Relaxed structures: Pmn21 Cu2MgSiSe4(110) on P-3m1 HfS2(0001)

1 cell of Cu2MgSiSe4(110) on 6 of HfS2(0001), with [001] along [1-100]; the film is strained by +4.6% and −3.2% in the plane and −1.1% along its normal. The learned potential PET-MAD placed the film on the substrate, for up to three pairs of terminations. DFT then relaxed up to 6 Å on each side of the interface, with the rest of the substrate held and the rest of the film rigid, and the same atoms of each slab alone.

The interface (20 Cu, 24 Hf, 10 Mg, 48 S, 40 Se and 10 Si atoms), relaxed in r2SCAN+rVV10:
152
Lattice="0 6.287 0 -10.8895 0 0 0 0 61.44" pbc="T T F"
S -9.076 1.04 6.949
S -5.446 1.04 6.949
S -1.817 1.04 6.949
S -7.261 4.183 6.949
S -3.631 4.183 6.949
S -0.002 4.183 6.949
Hf -9.08 3.13 8.385
Hf -5.45 3.13 8.385
Hf -1.82 3.13 8.385
Hf -7.265 6.273 8.385
Hf -3.635 6.273 8.385
Hf -0.005 6.273 8.385
S -7.263 2.088 9.82
S -3.633 2.088 9.82
S -0.003 2.088 9.82
S -9.078 5.232 9.82
S -5.448 5.232 9.82
S -1.818 5.232 9.82
S -9.075 1.048 12.831
S -5.445 1.048 12.831
S -1.815 1.048 12.831
S -7.26 4.191 12.831
S -3.63 4.191 12.831
S 0 4.191 12.831
Hf -7.26 0 14.267
Hf -3.63 0 14.267
Hf 0 0 14.267
Hf -9.075 3.143 14.267
Hf -5.445 3.143 14.267
Hf -1.815 3.143 14.267
S -7.26 2.096 15.702
S -3.63 2.096 15.702
S 0 2.096 15.702
S -9.075 5.239 15.702
S -5.445 5.239 15.702
S -1.815 5.239 15.702
S -9.075 1.048 18.716
S -5.445 1.048 18.716
S -1.815 1.048 18.716
S -7.26 4.191 18.716
S -3.63 4.191 18.716
S 0 4.191 18.716
Hf -7.26 0 20.152
Hf -3.63 0 20.152
Hf 0 0 20.152
Hf -9.075 3.143 20.152
Hf -5.445 3.143 20.152
Hf -1.815 3.143 20.152
S -7.26 2.096 21.588
S -3.63 2.096 21.588
S 0 2.096 21.588
S -9.075 5.239 21.588
S -5.445 5.239 21.588
S -1.815 5.239 21.588
S -7.266 4.215 24.547
S -9.087 1.073 24.557
S -5.421 1.069 24.567
S -1.819 1.081 24.587
S -10.884 4.213 24.568
S -3.618 4.176 24.581
Hf -10.878 0.028 26.02
Hf -7.27 0.032 25.982
Hf -9.076 3.174 26.009
Hf -5.482 3.173 25.98
Hf -1.771 3.176 26.02
Hf -3.62 6.267 25.982
S -7.263 2.124 27.413
S -5.457 5.257 27.427
S -1.801 5.264 27.432
S -10.878 2.123 27.477
S -3.633 2.091 27.498
S -9.06 5.27 27.453
Mg -3.8 2.131 30.121
Se -3.555 4.681 30.179
Se -6.222 1.349 30.436
Cu -5.586 5.452 31.026
Se -10.835 4.613 31.114
Se -1.942 1.292 31.689
Si -2.023 5.261 31.747
Cu -10.737 2.418 31.824
Se -7.085 4.372 32.44
Si -6.841 2.098 32.474
Se -8.98 1.246 32.822
Cu -9.37 5.117 32.907
Cu -3.01 2.174 33.648
Se -2.758 4.552 33.81
Se -5.315 1.489 34.099
Mg -5.292 5.18 34.125
Mg -9.923 2.041 35.099
Se -9.891 4.612 35.2
Se -1.534 1.41 35.485
Cu -1.278 5.325 35.544
Cu -6.103 2.156 36.267
Se -6.212 4.524 36.487
Si -8.371 5.279 36.805
Se -8.259 1.268 36.875
Si -2.242 2.142 37.535
Se -2.376 4.418 37.483
Se -4.397 1.387 37.848
Cu -4.537 5.303 38.093
Cu -9.364 2.155 38.811
Se -9.066 4.537 38.856
Se -0.763 1.481 39.172
Mg -0.684 5.201 39.231
Mg -5.318 2.06 40.189
Se -5.281 4.622 40.276
Se -7.829 1.41 40.573
Cu -7.573 5.325 40.631
Cu -1.509 2.156 41.354
Se -1.618 4.524 41.575
Si -3.776 5.279 41.892
Se -3.664 1.268 41.962
Si -8.537 2.142 42.623
Se -8.671 4.418 42.571
Se -10.693 1.387 42.936
Cu -10.832 5.303 43.18
Cu -4.769 2.155 43.898
Se -4.472 4.537 43.944
Se -7.058 1.481 44.26
Mg -6.979 5.201 44.318
Mg -0.723 2.06 45.276
Se -0.687 4.622 45.363
Se -3.235 1.41 45.66
Cu -2.979 5.325 45.719
Cu -7.804 2.156 46.442
Se -7.913 4.524 46.662
Se -9.96 1.268 47.049
Si -10.071 5.279 46.979
Si -3.942 2.142 47.71
Se -4.077 4.418 47.658
Se -6.098 1.387 48.023
Cu -6.237 5.303 48.267
Cu -0.175 2.155 48.986
Se -10.767 4.537 49.031
Se -2.464 1.481 49.347
Mg -2.385 5.201 49.405
Mg -7.054 2.064 50.358
Se -7.048 4.647 50.434
Se -9.58 1.44 50.793
Cu -9.35 5.327 50.89
Cu -3.012 1.924 51.638
Se -3.403 4.373 51.645
Si -5.486 5.25 52.047
Se -5.335 1.248 52.108
Cu -1.763 5.709 52.585
Si -10.367 2.196 52.848
Se -10.562 4.489 52.809
Se -1.55 1.536 53.459
Cu -6.919 2.307 53.496
Mg -8.403 5.637 53.5
Se -6.197 4.515 54.066
Se -8.912 1.609 54.509

The strained slab of Pmn21 Cu2MgSiSe4(110) alone (20 Cu, 10 Mg, 40 Se and 10 Si atoms), relaxed in r2SCAN+rVV10:
80
Lattice="0 6.287 0 -10.8895 0 0 0 0 38.4" pbc="T T F"
Se -3.422 4.753 6.939
Se -6.136 1.364 7.385
Cu -5.433 5.439 7.948
Mg -3.946 2.504 7.959
Se -10.783 4.662 8.047
Si -1.982 5.322 8.623
Se -1.805 1.331 8.664
Cu -10.626 2.519 8.867
Se -7.011 4.393 9.333
Si -6.849 2.103 9.402
Se -8.939 1.231 9.798
Cu -9.322 5.072 9.856
Cu -2.979 2.192 10.583
Se -2.763 4.579 10.678
Se -5.295 1.518 11.026
Mg -5.292 5.209 11.09
Mg -9.932 2.052 12.046
Se -9.894 4.617 12.13
Se -1.545 1.41 12.421
Cu -1.289 5.326 12.479
Cu -6.114 2.156 13.202
Se -6.223 4.524 13.422
Si -8.381 5.279 13.74
Se -8.269 1.269 13.81
Se -2.386 4.419 14.419
Si -2.252 2.142 14.471
Se -4.408 1.388 14.784
Cu -4.547 5.304 15.028
Cu -9.374 2.155 15.746
Se -9.077 4.537 15.792
Se -0.774 1.482 16.108
Mg -0.695 5.202 16.166
Mg -5.329 2.061 17.124
Se -5.292 4.622 17.211
Se -7.84 1.41 17.508
Cu -7.584 5.326 17.567
Cu -1.519 2.156 18.29
Se -1.629 4.524 18.51
Si -3.787 5.279 18.827
Se -3.675 1.269 18.897
Se -8.681 4.419 19.506
Si -8.547 2.142 19.558
Se -10.703 1.388 19.871
Cu -10.842 5.304 20.116
Cu -4.78 2.155 20.834
Se -4.482 4.537 20.879
Se -7.069 1.482 21.195
Mg -6.99 5.202 21.253
Mg -0.734 2.061 22.211
Se -0.697 4.622 22.299
Se -3.245 1.41 22.595
Cu -2.99 5.326 22.654
Cu -7.814 2.156 23.377
Se -7.924 4.524 23.597
Si -10.082 5.279 23.915
Se -9.97 1.269 23.985
Si -3.953 2.142 24.645
Se -4.087 4.419 24.593
Se -6.109 1.388 24.958
Cu -6.248 5.304 25.203
Cu -0.186 2.155 25.921
Se -10.777 4.537 25.966
Se -2.474 1.482 26.282
Mg -2.396 5.202 26.341
Mg -7.065 2.065 27.294
Se -7.059 4.648 27.369
Se -9.591 1.44 27.729
Cu -9.361 5.327 27.825
Cu -3.022 1.924 28.574
Se -3.413 4.374 28.58
Se -5.345 1.249 29.044
Si -5.497 5.25 28.983
Cu -1.773 5.709 29.52
Se -10.572 4.489 29.745
Si -10.378 2.197 29.784
Se -1.561 1.536 30.395
Cu -6.93 2.307 30.432
Mg -8.414 5.637 30.435
Se -6.208 4.515 31.002
Se -8.922 1.609 31.444
